Cubic FrCsKLaI6 from first principles

FrCsKLaI6 was derived from Fr2KYBr6 (Fm-3m; itself a constructed crystal) by replacing Br by I, then replacing Y by La, then replacing 50% of the Fr by Cs in an ordered pattern.

Method
Structure relaxed by r2SCAN in our DFT code. Relaxed separately: the hybrid HSE06 (our DFT code) and PBEsol (our DFT code).

Computing times, on virtual CPUs of a shared AMD EPYC server
Method | k-points | One run
r2SCAN (our DFT code) | 4×4×4 | 94 s on 1 CPU
PBEsol (our DFT code) | 4×4×4 | 47 s on 1 CPU
r2SCAN+D3(BJ) (our DFT code) | 4×4×4 | 46 s on 1 CPU
HSE06 (our DFT code) | 2×2×2 | 54 s on 2 CPUs
PBE0 (VASP) | 2×2×2 | not given
One run is the wall time to compute the 10-atom cell from scratch, at fixed geometry with those k-points, plus any analysis of its bands, orbitals and charges, which differs between methods. Semilocal runs correct the energies, forces and stresses of HSE06 (our DFT code) and PBE0 (VASP) for a coarse k-mesh, and a single run's time leaves them out.

Spin-orbit coupling is left out of the properties listed below, though the crystal holds I. The formation energy's elemental references include the I2 molecule. The HSE06 k-mesh is coarse, which can put its gap about 0.05 eV off.

Structure
data_FrCsKLaI6
_symmetry_space_group_name_H-M 'F-43m'
_symmetry_Int_Tables_number 216
_cell_length_a 12.964
_cell_length_b 12.964
_cell_length_c 12.964
_cell_angle_alpha 90
_cell_angle_beta 90
_cell_angle_gamma 90
loop_
_atom_site_label
_atom_site_fract_x
_atom_site_fract_y
_atom_site_fract_z
K1 0 0 0
I1 0 0 0.2574
La1 0 0 0.5
Cs1 0.25 0.25 0.75
Fr1 0.25 0.25 0.25

K has 6 I at 3.34 Å; La has 6 I at 3.15 Å.

Stability
At 0 K, r2SCAN finds a vibration that is very soft or unstable.

Properties
Property | Method and value
Band gap (eV) | r2SCAN gives 3.72, HSE06 gives 4.45, PBEsol gives 3.36
Formation energy (eV/atom) | r2SCAN gives −1.892, HSE06 gives −1.765, PBEsol gives −1.670
Volume per atom (Å³) | r2SCAN gives 54.47, HSE06 gives 55.44, PBEsol gives 52.07
Long-wavelength refractive index | r2SCAN gives 1.73, PBEsol gives 1.82

In r2SCAN the gap is direct; the valence edge is mainly I p.